Relaxed structures: P41212 Ti5Si4(101) on F-43m CdTe(110)

1 cell of Ti5Si4(101) on 3 of CdTe(110), with [010] along [001]; the film is strained by −0.1% and −2.3% in the plane and +0.9% along its normal. The learned potential PET-MAD placed the film on the substrate, for up to three pairs of terminations. DFT then relaxed up to 6 Å on each side of the interface, with the rest of the substrate held and the rest of the film rigid, and the same atoms of each slab alone.

The interface (30 Cd, 32 Si, 30 Te and 40 Ti atoms), relaxed in r2SCAN+rVV10:
132
Lattice="0 6.5269 0 -13.8457 0 0 0 0 48" pbc="T T F"
Te -9.233 5.041 7.165
Te -4.618 5.041 7.165
Te -0.002 5.041 7.165
Cd -11.542 3.733 7.971
Cd -6.927 3.733 7.971
Cd -2.311 3.733 7.971
Cd -9.231 6.459 9.585
Cd -4.616 6.459 9.585
Cd -0.001 6.459 9.585
Te -11.541 1.579 9.713
Te -6.926 1.579 9.713
Te -2.31 1.579 9.713
Cd -11.538 3.264 11.975
Cd -6.923 3.264 11.975
Cd -2.308 3.264 11.975
Te -9.23 4.895 11.975
Te -4.615 4.895 11.975
Te 0 4.895 11.975
Cd -9.23 0 14.283
Cd -4.615 0 14.283
Cd 0 0 14.283
Te -11.538 1.632 14.283
Te -6.923 1.632 14.283
Te -2.308 1.632 14.283
Cd -11.538 3.264 16.59
Cd -6.923 3.264 16.59
Cd -2.308 3.264 16.59
Te -9.23 4.895 16.59
Te -4.615 4.895 16.59
Te 0 4.895 16.59
Cd -9.23 0 18.898
Cd -4.615 0 18.898
Cd 0 0 18.898
Te -11.538 1.632 18.898
Te -6.923 1.632 18.898
Te -2.308 1.632 18.898
Cd -11.538 3.264 21.206
Cd -6.923 3.264 21.206
Cd -2.308 3.264 21.206
Te -9.23 4.895 21.206
Te -4.615 4.895 21.206
Te 0 4.895 21.206
Cd -9.23 0 23.513
Cd -4.615 0 23.513
Cd 0 0 23.513
Te -11.538 1.632 23.513
Te -6.923 1.632 23.513
Te -2.308 1.632 23.513
Te -9.241 4.785 25.597
Cd -6.79 3.398 25.692
Cd -11.644 3.303 25.807
Te -0.064 4.924 25.843
Cd -2.215 3.104 25.947
Te -4.469 4.944 25.937
Te -11.514 1.167 27.768
Cd -9.126 6.089 28.047
Te -7.549 2.954 28.509
Cd -4.672 6.222 28.497
Te -1.549 1.764 28.602
Cd -0.425 5.467 28.655
Si -10.552 3.913 29.248
Si -7.204 0.492 29.784
Ti -12.736 2.74 29.766
Ti -11.669 5.951 29.934
Ti -9.563 1.697 30.208
Si -4.122 3.963 30.236
Ti -8.472 4.906 30.481
Ti -1.538 3.619 30.634
Ti -3.497 1.582 30.752
Ti -6.267 2.744 30.905
Ti -5.359 6.008 31.144
Ti -0.621 0.542 31.282
Si -2.839 5.647 31.322
Si -13.283 4.747 31.433
Si -11.833 1.305 31.596
Ti -10.907 3.792 31.801
Si -10.101 6.223 31.936
Si -8.496 3.024 32.184
Ti -7.719 0.57 32.333
Si -6.804 4.67 32.599
Si -5.269 1.356 32.731
Si -1.935 2.398 32.706
Ti -13.243 2.754 32.951
Ti -4.157 3.752 32.984
Ti -1.307 4.852 33.26
Ti -3.118 0.362 33.518
Ti -10.121 1.696 33.491
Ti -12.257 5.956 33.532
Si -0.582 0.787 33.917
Ti -9.104 4.947 34.021
Ti -6.898 2.681 34.117
Si -11.284 3.62 34.467
Ti -5.951 5.964 34.661
Si -8.242 0.736 34.906
Si -4.604 1.761 34.976
Si -13.58 3.998 35.116
Si -3.34 5.022 35.053
Ti -2.022 2.701 35.383
Si -10.538 0.352 35.543
Ti -1.077 5.943 35.88
Ti -12.71 1.679 35.953
Si -7.383 4.056 36.08
Ti -9.545 2.684 36.467
Ti -4.861 3.636 36.505
Ti -11.684 4.977 36.536
Ti -6.667 1.571 36.747
Ti -3.817 0.431 37.014
Ti -8.622 5.979 37.044
Si -2.699 4.575 37.346
Si -6.071 5.666 37.336
Si -1.17 1.4 37.432
Ti -0.249 3.828 37.627
Si -13.331 6.312 37.839
Si -11.717 2.968 38.041
Ti -10.913 0.551 38.194
Si -9.998 4.592 38.538
Si -8.558 1.45 38.553
Si -5.059 2.316 38.641
Ti -7.337 3.703 38.658
Ti -2.544 2.663 39.003
Ti -1.676 5.974 39.132
Ti -4.546 4.77 39.298
Ti -6.422 0.332 39.516
Ti -13.307 1.76 39.535
Ti -12.343 4.96 39.705
Si -3.837 0.612 39.784
Ti -10.244 2.596 40.129
Si -0.733 3.877 40.253
Ti -9.105 6.193 40.356
Si -7.842 2.087 40.742
Si -11.457 0.531 40.813
Si -6.898 4.757 40.856

The strained slab of P41212 Ti5Si4(101) alone (32 Si and 40 Ti atoms), relaxed in r2SCAN+rVV10:
72
Lattice="0 6.5269 0 -13.8457 0 0 0 0 25.6" pbc="T T F"
Si -10.335 3.779 6.926
Si -7.222 0.653 7.511
Ti -12.578 2.877 7.607
Ti -11.524 5.816 7.706
Si -4.112 3.92 7.98
Ti -9.486 1.659 8.086
Ti -8.482 5.042 8.237
Ti -1.508 3.556 8.41
Ti -3.47 1.589 8.6
Ti -6.283 2.75 8.643
Ti -5.399 5.988 8.784
Si -2.85 5.647 9.035
Ti -0.615 0.609 9.089
Si -13.293 4.791 9.169
Si -11.82 1.278 9.315
Ti -10.904 3.825 9.595
Si -10.083 6.224 9.771
Si -8.479 3.072 9.934
Ti -7.724 0.577 10.162
Si -6.768 4.689 10.359
Si -5.286 1.337 10.476
Si -1.925 2.412 10.509
Ti -13.224 2.772 10.706
Ti -4.157 3.731 10.754
Ti -1.314 4.871 11.026
Ti -3.118 0.366 11.271
Ti -10.108 1.725 11.269
Ti -12.263 5.964 11.315
Si -0.576 0.808 11.709
Ti -9.096 4.954 11.839
Ti -6.889 2.696 11.889
Si -11.286 3.635 12.243
Ti -5.955 5.974 12.431
Si -8.241 0.757 12.692
Si -4.601 1.77 12.739
Si -3.34 5.036 12.83
Si -13.58 4.012 12.893
Ti -2.022 2.715 13.16
Si -10.537 0.365 13.319
Ti -12.71 1.693 13.729
Ti -1.077 5.957 13.656
Si -7.383 4.07 13.856
Ti -9.545 2.698 14.244
Ti -4.86 3.65 14.281
Ti -11.684 4.991 14.313
Ti -6.667 1.585 14.523
Ti -3.817 0.445 14.791
Ti -8.622 5.993 14.82
Si -2.698 4.589 15.123
Si -6.071 5.68 15.112
Si -1.17 1.414 15.209
Ti -0.248 3.841 15.404
Si -13.331 6.326 15.616
Si -11.717 2.982 15.817
Ti -10.913 0.565 15.971
Si -8.558 1.464 16.329
Si -9.998 4.606 16.314
Si -5.058 2.329 16.417
Ti -7.337 3.717 16.434
Ti -2.544 2.677 16.779
Ti -1.676 5.988 16.909
Ti -4.545 4.784 17.074
Ti -6.422 0.346 17.292
Ti -13.307 1.774 17.311
Ti -12.343 4.974 17.481
Si -3.837 0.626 17.56
Ti -10.244 2.61 17.905
Si -0.733 3.891 18.029
Ti -9.105 6.207 18.132
Si -7.842 2.1 18.518
Si -11.457 0.545 18.589
Si -6.898 4.771 18.632

The interface (30 Cd, 32 Si, 30 Te and 40 Ti atoms), relaxed in r2SCAN+rVV10:
132
Lattice="0 6.5269 0 -13.8457 0 0 0 0 48" pbc="T T F"
Te -9.233 5.041 7.105
Te -4.618 5.041 7.105
Te -0.002 5.041 7.105
Cd -11.542 3.733 7.911
Cd -6.927 3.733 7.911
Cd -2.311 3.733 7.911
Cd -9.231 6.459 9.525
Cd -4.616 6.459 9.525
Cd -0.001 6.459 9.525
Te -11.541 1.579 9.653
Te -6.926 1.579 9.653
Te -2.31 1.579 9.653
Cd -11.538 3.264 11.915
Cd -6.923 3.264 11.915
Cd -2.308 3.264 11.915
Te -9.23 4.895 11.915
Te -4.615 4.895 11.915
Te 0 4.895 11.915
Cd -9.23 0 14.223
Cd -4.615 0 14.223
Cd 0 0 14.223
Te -11.538 1.632 14.223
Te -6.923 1.632 14.223
Te -2.308 1.632 14.223
Cd -11.538 3.264 16.531
Cd -6.923 3.264 16.531
Cd -2.308 3.264 16.531
Te -9.23 4.895 16.531
Te -4.615 4.895 16.531
Te 0 4.895 16.531
Cd -9.23 0 18.838
Cd -4.615 0 18.838
Cd 0 0 18.838
Te -11.538 1.632 18.838
Te -6.923 1.632 18.838
Te -2.308 1.632 18.838
Cd -11.538 3.264 21.146
Cd -6.923 3.264 21.146
Cd -2.308 3.264 21.146
Te -9.23 4.895 21.146
Te -4.615 4.895 21.146
Te 0 4.895 21.146
Cd -9.23 0 23.453
Cd -4.615 0 23.453
Cd 0 0 23.453
Te -11.538 1.632 23.453
Te -6.923 1.632 23.453
Te -2.308 1.632 23.453
Te -9.418 4.458 25.199
Cd -6.787 3.423 25.608
Te -13.835 4.798 25.711
Cd -2.399 3.307 25.788
Te -4.58 5.102 25.92
Cd -11.722 2.895 26.038
Cd -8.86 5.59 27.566
Te -7.791 2.29 28.035
Cd -13.159 5.505 28.285
Cd -4.35 6.52 28.489
Te -1.918 2.358 28.616
Te -11.808 1.923 28.842
Si -10.705 4.887 29.377
Si -7.044 6.149 29.385
Si -4.21 2.983 29.809
Ti -9.392 0.742 29.894
Ti -8.342 4.12 30.003
Ti -6.298 1.835 30.408
Si -0.863 6.104 30.374
Ti -5.225 5.074 30.7
Ti -12.158 6.432 30.725
Ti -0.184 2.008 30.797
Ti -3.03 0.825 30.927
Ti -2.191 4.071 30.985
Ti -11.212 3.084 31.354
Si -13.512 4.425 31.524
Si -10.009 5.35 31.579
Si -8.579 2.261 31.714
Ti -7.638 6.272 31.926
Si -6.84 3.833 32.104
Si -5.212 0.494 32.3
Ti -4.433 2.976 32.459
Si -3.489 5.398 32.686
Si -12.497 1.165 32.813
Si -1.994 2.214 32.767
Ti -9.964 0.794 33.065
Ti -0.888 6.361 33.099
Ti -11.897 5.226 33.382
Ti -6.846 1.83 33.611
Ti -13.695 3.162 33.665
Ti -8.993 4.119 33.653
Si -11.162 2.761 34.011
Ti -3.622 0.875 34.222
Ti -5.818 5.133 34.156
Si -8.01 6.447 34.578
Ti -2.682 4.117 34.769
Si -4.977 2.821 35.023
Si -1.369 1.784 35.089
Si -0.063 5.053 35.159
Si -10.304 6.077 35.222
Ti -12.584 0.851 35.473
Si -7.257 3.201 35.646
Ti -11.643 4.13 35.974
Ti -9.431 1.873 36.055
Si -4.103 6.038 36.227
Ti -6.281 0.857 36.565
Ti -8.412 5.097 36.637
Ti -1.571 6.446 36.622
Ti -3.385 1.975 36.868
Ti -0.545 3.119 37.131
Ti -5.338 4.096 37.173
Si -2.791 4.426 37.438
Si -13.243 5.498 37.417
Si -11.743 2.145 37.52
Ti -10.819 6.247 37.725
Si -10.064 3.761 37.937
Si -8.455 0.583 38.139
Ti -7.649 3 38.287
Si -5.295 2.075 38.626
Si -6.73 5.5 38.64
Si -1.805 1.198 38.794
Ti -4.073 6.322 38.895
Ti -13.114 0.879 39.085
Ti -12.262 4.081 39.22
Ti -1.187 5.275 39.301
Ti -3.172 3.21 39.535
Ti -10.062 1.778 39.627
Ti -9.084 5.123 39.8
Si -0.59 2.918 39.917
Ti -6.982 0.966 40.219
Si -11.328 6.183 40.35
Ti -5.912 3.842 40.386
Si -4.641 1.618 40.856
Si -8.226 3.016 40.91

The strained slab of P41212 Ti5Si4(101) alone (32 Si and 40 Ti atoms), relaxed in r2SCAN+rVV10:
72
Lattice="0 6.5269 0 -13.8457 0 0 0 0 25.6" pbc="T T F"
Si -10.597 4.856 7.025
Si -6.981 6.31 6.957
Ti -9.305 0.544 7.513
Si -3.921 2.918 7.518
Ti -8.237 4.274 7.661
Si -0.862 6.18 8.009
Ti -6.162 1.898 8.1
Ti -5.161 5.058 8.27
Ti -12.104 6.419 8.379
Ti -0.241 1.999 8.597
Ti -3.015 0.825 8.677
Ti -2.136 4.114 8.827
Ti -11.21 3.084 9.036
Si -13.478 4.457 9.114
Si -8.542 2.252 9.239
Si -9.966 5.319 9.262
Ti -7.613 6.27 9.606
Si -6.803 3.869 9.761
Si -5.2 0.5 9.963
Ti -4.443 2.992 10.183
Si -3.5 5.413 10.4
Si -12.488 1.167 10.461
Si -2.02 2.229 10.509
Ti -9.937 0.815 10.709
Ti -0.886 6.376 10.787
Ti -11.885 5.233 11.041
Ti -6.849 1.853 11.26
Ti -13.698 3.185 11.302
Ti -8.977 4.117 11.336
Si -11.159 2.765 11.683
Ti -3.629 0.876 11.921
Ti -5.833 5.133 11.851
Si -8.007 6.467 12.254
Ti -2.685 4.121 12.458
Si -4.973 2.826 12.701
Si -1.365 1.79 12.768
Si -0.059 5.059 12.838
Si -10.3 6.083 12.901
Ti -12.581 0.857 13.151
Si -7.253 3.207 13.324
Ti -9.428 1.879 13.734
Ti -11.639 4.136 13.653
Si -4.1 6.044 13.906
Ti -6.278 0.863 14.244
Ti -8.409 5.103 14.316
Ti -1.568 6.452 14.301
Ti -3.381 1.981 14.547
Ti -0.541 3.125 14.809
Ti -5.334 4.102 14.852
Si -2.787 4.432 15.117
Si -13.239 5.504 15.096
Si -11.739 2.151 15.198
Ti -10.816 6.253 15.404
Si -10.06 3.767 15.615
Si -8.451 0.589 15.818
Ti -7.646 3.006 15.966
Si -5.291 2.081 16.305
Si -6.726 5.506 16.319
Si -1.801 1.204 16.473
Ti -4.069 6.328 16.574
Ti -13.11 0.885 16.764
Ti -12.259 4.087 16.898
Ti -1.184 5.281 16.98
Ti -3.169 3.216 17.214
Ti -10.058 1.784 17.306
Ti -9.08 5.129 17.479
Si -0.586 2.924 17.596
Ti -6.979 0.972 17.898
Si -11.324 6.189 18.029
Ti -5.909 3.847 18.065
Si -4.638 1.624 18.535
Si -8.222 3.022 18.589

The interface (30 Cd, 32 Si, 30 Te and 40 Ti atoms), relaxed in r2SCAN+rVV10:
132
Lattice="0 6.5269 0 -13.8457 0 0 0 0 48" pbc="T T F"
Te -9.233 5.041 7.011
Te -4.618 5.041 7.011
Te -0.002 5.041 7.011
Cd -11.542 3.733 7.817
Cd -6.927 3.733 7.817
Cd -2.311 3.733 7.817
Cd -9.231 6.459 9.431
Cd -4.616 6.459 9.431
Cd -0.001 6.459 9.431
Te -11.541 1.579 9.559
Te -6.926 1.579 9.559
Te -2.31 1.579 9.559
Cd -11.538 3.264 11.821
Cd -6.923 3.264 11.821
Cd -2.308 3.264 11.821
Te -9.23 4.895 11.821
Te -4.615 4.895 11.821
Te 0 4.895 11.821
Cd -9.23 0 14.129
Cd -4.615 0 14.129
Cd 0 0 14.129
Te -11.538 1.632 14.129
Te -6.923 1.632 14.129
Te -2.308 1.632 14.129
Cd -11.538 3.264 16.437
Cd -6.923 3.264 16.437
Cd -2.308 3.264 16.437
Te -9.23 4.895 16.437
Te -4.615 4.895 16.437
Te 0 4.895 16.437
Cd -9.23 0 18.744
Cd -4.615 0 18.744
Cd 0 0 18.744
Te -11.538 1.632 18.744
Te -6.923 1.632 18.744
Te -2.308 1.632 18.744
Cd -11.538 3.264 21.052
Cd -6.923 3.264 21.052
Cd -2.308 3.264 21.052
Te -9.23 4.895 21.052
Te -4.615 4.895 21.052
Te 0 4.895 21.052
Cd -9.23 0 23.36
Cd -4.615 0 23.36
Cd 0 0 23.36
Te -11.538 1.632 23.36
Te -6.923 1.632 23.36
Te -2.308 1.632 23.36
Cd -2.341 3.635 25.238
Te -13.618 4.737 25.36
Te -4.801 4.803 25.569
Cd -11.315 3.036 25.905
Cd -7.065 2.997 25.88
Te -9.188 4.898 25.879
Cd -0.888 5.848 27.594
Te -1.783 2.471 27.768
Te -11.967 1.301 28.214
Cd -4.946 5.671 28.217
Te -6.708 1.479 28.271
Cd -8.983 5.85 28.601
Si -3.729 2.844 29.421
Si -2.795 0.021 29.532
Si -12.943 5.08 29.498
Si -9.843 2.08 29.941
Ti -1.421 4.146 29.941
Ti -0.371 0.773 29.956
Si -6.654 5.147 30.447
Ti -12.106 3.001 30.497
Ti -11.069 6.336 30.629
Ti -6.029 2.77 30.795
Ti -4.124 4.867 30.84
Ti -7.999 0.761 30.958
Ti -8.882 4.09 31.046
Ti -3.227 1.723 31.549
Si -5.511 0.37 31.579
Si -0.569 2.585 31.739
Si -1.981 6.01 31.661
Ti -13.494 5.106 32.039
Si -12.711 0.985 32.149
Si -11.059 4.378 32.351
Ti -10.325 1.863 32.525
Si -9.344 6.007 32.737
Si -7.864 2.595 32.824
Si -4.514 3.642 32.909
Ti -1.959 4.03 33.153
Ti -6.743 4.979 33.178
Ti -3.909 6.12 33.471
Ti -1.002 0.717 33.738
Ti -5.716 1.653 33.734
Ti -12.681 3 33.66
Si -3.169 2.08 34.135
Ti -11.678 6.251 34.209
Ti -9.472 3.98 34.282
Si -0.01 4.902 34.667
Ti -8.538 0.734 34.836
Si -10.832 2.012 35.1
Si -7.224 3.048 35.167
Si -5.918 6.306 35.237
Si -2.313 5.282 35.3
Ti -4.596 3.979 35.559
Si -13.11 1.63 35.725
Ti -3.648 0.707 36.062
Ti -1.441 2.956 36.132
Si -9.964 5.336 36.286
Ti -12.116 3.948 36.663
Ti -7.428 4.904 36.713
Ti -0.439 6.266 36.702
Ti -9.248 2.87 36.955
Ti -6.396 1.728 37.223
Ti -11.179 0.767 37.258
Si -8.635 0.423 37.483
Si -5.254 5.869 37.503
Si -3.749 2.688 37.617
Ti -2.827 5.11 37.805
Si -2.068 1.069 38.032
Si -0.464 4.234 38.205
Ti -13.481 1.826 38.37
Si -12.595 5.824 38.623
Si -11.093 2.767 38.83
Si -7.709 3.645 38.932
Ti -9.947 5.137 38.906
Ti -5.129 3.963 39.173
Ti -4.272 0.75 39.313
Ti -7.073 6.096 39.374
Ti -9.043 1.546 39.603
Ti -2.038 3.048 39.726
Ti -1.05 6.217 39.877
Si -6.46 1.921 40.013
Ti -12.813 3.867 40.245
Ti -11.777 0.82 40.364
Si -3.311 5.173 40.425
Si -0.149 1.808 41.017

The strained slab of P41212 Ti5Si4(101) alone (32 Si and 40 Ti atoms), relaxed in r2SCAN+rVV10:
72
Lattice="0 6.5269 0 -13.8457 0 0 0 0 25.6" pbc="T T F"
Si -2.737 2.369 6.779
Si -2.749 0.004 6.99
Si -12.844 5.179 6.968
Ti -1.3 4.326 7.422
Si -9.772 1.942 7.535
Ti -0.376 0.701 7.628
Si -6.686 5.15 7.989
Ti -12.024 3.019 8.078
Ti -4.079 4.737 8.331
Ti -11.014 6.343 8.281
Ti -6.077 2.787 8.606
Ti -8.857 4.03 8.677
Ti -7.967 0.717 8.822
Si -5.469 0.289 9.121
Ti -3.235 1.775 9.152
Si -2.011 6.042 9.243
Si -0.536 2.657 9.263
Ti -13.479 5.135 9.603
Si -12.682 1.018 9.729
Si -11.055 4.363 9.962
Ti -10.308 1.861 10.186
Si -9.352 5.964 10.398
Si -7.877 2.606 10.506
Si -4.504 3.666 10.498
Ti -1.952 4.032 10.736
Ti -6.735 4.979 10.79
Ti -3.894 6.118 11.068
Ti -1.005 0.743 11.295
Ti -5.713 1.631 11.291
Ti -12.692 3.01 11.27
Si -3.166 2.092 11.743
Ti -11.692 6.258 11.829
Ti -9.485 3.968 11.924
Si -0.014 4.919 12.254
Ti -8.536 0.731 12.451
Si -10.825 2.016 12.712
Si -7.217 3.052 12.779
Si -5.912 6.31 12.849
Si -2.307 5.286 12.912
Ti -4.589 3.984 13.171
Si -13.103 1.634 13.337
Ti -3.642 0.711 13.674
Ti -1.435 2.96 13.744
Si -9.957 5.34 13.898
Ti -12.109 3.952 14.275
Ti -7.421 4.909 14.325
Ti -0.432 6.27 14.314
Ti -9.241 2.874 14.567
Ti -6.39 1.733 14.835
Ti -11.172 0.771 14.87
Si -8.628 0.427 15.095
Si -5.248 5.873 15.114
Si -3.743 2.692 15.228
Ti -2.821 5.114 15.417
Si -2.061 1.073 15.644
Si -0.458 4.238 15.817
Ti -13.474 1.83 15.982
Si -12.588 5.828 16.234
Si -11.086 2.771 16.442
Si -7.703 3.65 16.544
Ti -9.941 5.141 16.517
Ti -5.123 3.967 16.785
Ti -4.265 0.754 16.925
Ti -7.066 6.1 16.985
Ti -9.037 1.55 17.215
Ti -2.032 3.052 17.337
Ti -1.043 6.221 17.488
Si -6.454 1.925 17.625
Ti -12.806 3.871 17.857
Ti -11.771 0.824 17.976
Si -3.304 5.177 18.037
Si -0.142 1.812 18.629
